Relaxed structures: InOCl on WTeSe

In the stack, the two sheets are strained by up to about 3% to share a cell.

The stack (Cl12In12O12Se8Te8W8), relaxed in r2SCAN+rVV10:
60
Lattice="6.9504 0 0 -3.4752 12.0519 0 0 0 26.4716" pbc="T T F"
Te 0 2.008 7.026
Te 3.476 2.008 7.026
Te 1.737 5.02 7.021
Te 5.212 5.02 7.021
Te 0.001 8.035 7.02
Te 3.476 8.035 7.02
Te -1.738 11.049 7.025
Te 1.737 11.049 7.025
W 3.474 0 8.861
W 6.949 0 8.861
W 1.738 3.013 8.86
W 5.213 3.013 8.86
W -0.001 6.028 8.853
W 3.474 6.028 8.853
W -1.736 9.038 8.855
W 1.739 9.038 8.855
Se 1.734 5.027 10.443
Se 5.209 5.027 10.443
Se 0.003 8.035 10.449
Se 3.478 8.035 10.449
Se 0 2.011 10.459
Se 3.476 2.011 10.459
Se -1.74 11.041 10.45
Se 1.735 11.041 10.45
Cl 2.05 0.177 13.823
Cl 5.525 0.177 13.823
Cl 2.05 4.179 13.827
Cl 5.525 4.179 13.827
Cl -1.434 8.205 13.816
Cl 2.041 8.205 13.816
In 0.31 0.17 15.638
In 3.785 0.17 15.638
In 0.311 4.187 15.639
In 3.786 4.187 15.639
In 0.31 8.204 15.636
In 3.785 8.204 15.636
O 0.31 2.178 16.286
O 3.786 2.178 16.286
O 0.309 6.196 16.283
O 3.784 6.196 16.283
O 0.31 10.213 16.282
O 3.785 10.213 16.282
O 2.047 0.169 17.048
O 5.523 0.169 17.048
O 2.047 4.188 17.049
O 5.523 4.188 17.049
O -1.427 8.205 17.048
O 2.048 8.205 17.048
In 2.05 2.178 17.692
In 5.525 2.178 17.692
In -1.429 6.197 17.692
In 2.047 6.197 17.691
In -1.426 10.213 17.691
In 2.049 10.213 17.691
Cl 0.31 2.177 19.508
Cl 3.785 2.177 19.508
Cl 0.31 6.195 19.51
Cl 3.785 6.195 19.51
Cl 0.312 10.215 19.509
Cl 3.787 10.215 19.509
